Relaxed surfaces of Ba4Al2Te2S5 (P4/mbm)

Miller indices refer to the conventional cell with roughly a = 8.3 Å, c = 10.7 Å. A slab's termination, or an adsorbate's site, needn't be the most stable one. Unless it was free, the lattice is the bulk crystal's, which may come from another functional.

A (100) slab (8 Al, 16 Ba, 20 S and 8 Te atoms), relaxed in r2SCAN:
52
Lattice="8.3952 0 0 0 10.6238 0 0 0 31.2355" pbc="T T F"
Te 1.648 5.312 7.935
Ba 1.163 0 8.084
S 7.163 2.171 8.148
S 7.163 8.453 8.148
S 4.007 0 9.188
Al 0.073 3.557 9.256
Al 0.073 7.067 9.256
Ba 4.317 3.041 9.468
Ba 4.317 7.583 9.468
S 1.278 2.163 10.546
S 1.278 8.46 10.546
Ba 6.946 0 10.618
Te 7.034 5.312 10.686
Te 2.779 5.312 12.111
Ba 2.8 0 12.161
S 5.403 2.155 12.314
S 5.403 8.468 12.314
S 8.357 0 13.489
Ba 8.383 3.096 13.481
Al 4.174 3.568 13.549
Al 4.174 7.056 13.549
Ba 8.383 7.528 13.481
S 2.937 2.18 14.777
S 2.937 8.444 14.777
Ba 5.521 0 14.89
Te 5.623 5.312 14.942
Ba 1.324 0 16.345
Te 1.425 5.312 16.293
S 7.134 2.18 16.458
S 7.134 8.444 16.458
S 4.159 0 17.746
Al 8.372 3.568 17.687
Al 8.372 7.056 17.687
Ba 4.186 3.096 17.755
Ba 4.186 7.528 17.755
S 1.205 2.155 18.921
S 1.205 8.468 18.921
Ba 6.998 0 19.074
Te 6.976 5.312 19.125
Te 2.836 5.312 20.55
Ba 2.748 0 20.617
S 5.476 2.163 20.69
S 5.476 8.46 20.69
Ba 0.12 3.041 21.768
Ba 0.12 7.583 21.768
S 8.205 0 22.048
Al 4.27 3.557 21.98
Al 4.27 7.067 21.98
S 2.965 2.171 23.087
S 2.965 8.453 23.087
Ba 5.361 0 23.151
Te 5.846 5.312 23.301

A (211) slab (12 Al, 24 Ba, 30 S and 12 Te atoms), relaxed in r2SCAN with the first 31 atoms held:
78
Lattice="13.5405 0 0 -3.1303 15.6214 0 0 0 27.4822" pbc="T T F"
S 3.542 9.182 11.671
S 0.94 5.477 11.986
Al 5.54 3.076 12.051
Te 5.049 5.695 12.067
Ba 11.105 10.647 12.203
S 10.807 0.23 12.399
Ba -0.167 2.367 12.502
Al 5.398 9.938 12.655
S 5.075 12.146 12.713
Ba 4.365 15.209 12.666
S 0 9.024 13.238
Ba 1.762 11.633 13.182
Ba 11.778 6.415 13.294
Ba 9.176 2.838 13.809
S 8.466 5.901 13.762
Al 8.143 8.109 13.821
Ba 3.297 0.059 13.973
S 5.863 2.196 14.077
Ba 2.436 7.4 14.272
Te 8.492 12.353 14.408
Al 8 14.971 14.425
S -0.94 12.57 14.49
S 9.998 8.865 14.804
Te 2.446 3.645 14.98
Te 5.889 8.847 15.036
S 2.603 14.057 15.008
S 11.878 3.628 15.211
S 6.145 15.544 15.526
Te 13.384 0.14 15.607
Al 10.745 13.142 15.591
Ba 5.899 5.092 15.743
Te -0.597 14.727 7.897
S 8.742 14.474 8.386
S 2.283 5.966 8.825
Ba 5.536 0.619 9.06
Al -2.941 15.412 9.083
S -0.227 1.969 9.349
Ba -0.642 4.974 9.296
Ba 10.262 1.275 9.544
S 5.008 14.479 9.586
Ba 3.404 11.974 9.904
S 0.259 11.374 10.201
Al -0.187 13.563 10.196
S 11.238 7.531 10.391
Ba 0.759 8.324 10.38
Al 2.794 5.047 10.747
Ba 8.558 5.829 10.68
S 7.359 2.536 10.829
Ba 7.701 13.107 10.847
Te 3.25 2.368 10.911
S 10.837 3.897 11.339
S 1.672 14.313 11.305
Te 7.68 9.29 11.449
Te -2.375 14.281 11.499
Ba 5.075 12.406 15.791
S 2.511 10.423 15.853
Al 0.236 4.385 16.188
S -0.12 6.597 16.172
Ba -0.823 9.671 16.244
Ba 10.064 6.063 16.763
Ba 6.367 1.114 16.903
S 8.525 3.372 16.869
S 3.272 0.367 17.165
Ba 0.579 12.991 17.311
Al 2.972 2.571 17.4
Ba 11.025 1.805 17.475
S 11.058 12.211 17.57
Ba 8.886 10.011 17.656
Te 3.376 7.034 17.868
S 7.415 7.18 17.91
Al 5.592 8.288 17.894
Al 2.799 9.668 17.917
S 4.817 3.455 18.13
Te 0.581 3.422 18.617
S 11.089 8.241 18.589
Te 5.192 10.636 18.907
S 0.984 10.146 19.02
Ba 0.157 7.141 19.281

A (110) slab (8 Al, 16 Ba, 20 S and 8 Te atoms), relaxed in r2SCAN:
52
Lattice="10.6238 0 0 0 11.8727 0 0 0 27.6727" pbc="T T F"
S 0 11.469 7.771
Ba 2.911 0.171 8.286
Ba 7.713 0.171 8.286
Te 5.312 9.126 8.691
Ba 0 8.862 9.102
S 2.113 2.902 9.197
S 8.51 2.902 9.197
S 2.106 7.171 10.783
S 8.518 7.171 10.783
Al 3.56 8.865 10.752
Al 7.063 8.865 10.752
Te 5.312 1.009 10.914
Ba 0 1.078 10.922
Al 3.548 3.053 10.886
Al 7.076 3.053 10.886
Ba 0 4.822 10.871
Te 5.312 5.008 10.895
S 2.125 10.607 10.879
S 8.499 10.607 10.879
S 2.181 2.974 12.674
S 8.442 2.974 12.674
Te 5.312 8.872 12.745
Ba 0 8.88 12.816
S 0 5.912 13.807
Ba 3.119 5.932 13.781
Ba 7.505 5.932 13.781
S 0 11.848 13.866
Ba 3.119 11.869 13.892
Ba 7.505 11.869 13.892
Ba 0 2.943 14.857
Te 5.312 2.935 14.928
S 2.181 8.91 14.999
S 8.442 8.91 14.999
S 2.125 4.671 16.794
S 8.499 4.671 16.794
Te 5.312 6.946 16.759
Ba 0 7.014 16.751
Al 3.548 8.99 16.787
Al 7.076 8.99 16.787
Ba 0 10.758 16.802
Te 5.312 10.945 16.778
S 2.106 1.234 16.89
S 8.518 1.234 16.89
Al 3.56 2.929 16.921
Al 7.063 2.929 16.921
S 2.113 8.839 18.475
S 8.51 8.839 18.475
Ba 0 2.926 18.57
Te 5.312 3.19 18.981
Ba 2.911 6.108 19.387
Ba 7.713 6.108 19.387
S 0 5.532 19.902

A (201) slab (12 Al, 24 Ba, 30 S and 12 Te atoms), relaxed in r2SCAN:
78
Lattice="8.3952 0 0 0 22.8461 0 0 0 28.2127" pbc="T T F"
S 5.597 12.656 8.085
S 6.797 0.848 8.185
S 8.386 9.905 8.309
Te 1.481 3.85 8.908
Te 2.594 15.514 8.984
Ba 5.585 9.705 9.185
Ba 0.071 12.622 9.237
Al 8.377 1.684 9.496
Ba 7.199 20.95 9.474
Al 4.173 13.289 9.571
Ba 4.187 1.537 9.663
S 1.355 22.783 10.093
S 5.474 18.302 10.211
S 6.995 6.647 10.325
S 2.972 11.591 10.369
Ba 1.237 8.89 10.73
Al 8.39 5.021 10.844
Al 4.179 16.548 10.815
Ba 2.884 20.186 10.964
Ba 4.249 5.414 11.288
Ba 8.35 16.664 11.26
Te 7.052 2.805 11.565
Te 5.579 14.458 11.601
S 5.374 22.163 11.627
S 7.126 10.866 11.784
S 4.145 8.327 11.976
S 0.081 19.709 11.991
S 1.229 5.857 12.523
S 3.015 17.382 12.58
Te 2.759 2.347 12.814
Te 1.466 13.862 12.897
Ba 4.197 11.189 13.217
Ba 0.068 22.667 13.286
Al 4.234 0.221 13.37
Ba 6.999 7.822 13.375
Al 8.389 11.681 13.401
Ba 5.623 19.238 13.371
S 1.215 9.924 14.028
S 3.021 21.265 13.956
S 5.412 5.21 14.184
S 7.218 16.714 14.257
Al 4.191 3.453 14.812
Ba 2.802 7.312 14.838
Al 0.037 14.913 14.843
Ba 1.425 18.742 14.842
Ba 4.266 15.313 14.927
Ba 0 3.944 14.996
Te 5.664 1.271 15.316
Te 6.957 12.787 15.398
S 7.213 20.598 15.633
S 5.427 9.277 15.689
S 8.342 6.807 16.237
S 4.278 18.271 16.222
S 2.929 4.268 16.428
Te 1.382 0.676 16.612
Te 2.854 12.328 16.647
S 1.176 15.816 16.585
Ba 0.051 9.719 16.924
Ba 4.152 21.315 16.953
Ba 7.082 17.793 17.249
Al 4.192 10.113 17.369
Al 8.376 21.432 17.397
Ba 5.434 6.244 17.483
S 7.169 3.543 17.844
S 2.798 8.486 17.887
S 1.276 19.677 18.001
S 5.553 15.197 18.12
Ba 8.384 13.597 18.549
Al 8.37 1.845 18.641
Al 4.18 13.449 18.717
Ba 3.002 17.029 18.739
Ba 4.269 2.512 18.976
Ba 1.387 5.428 19.028
Te 6.792 22.465 19.228
Te 5.679 11.283 19.305
S 4.189 5.229 19.904
S 2.6 14.286 20.028
S 1.4 2.477 20.128
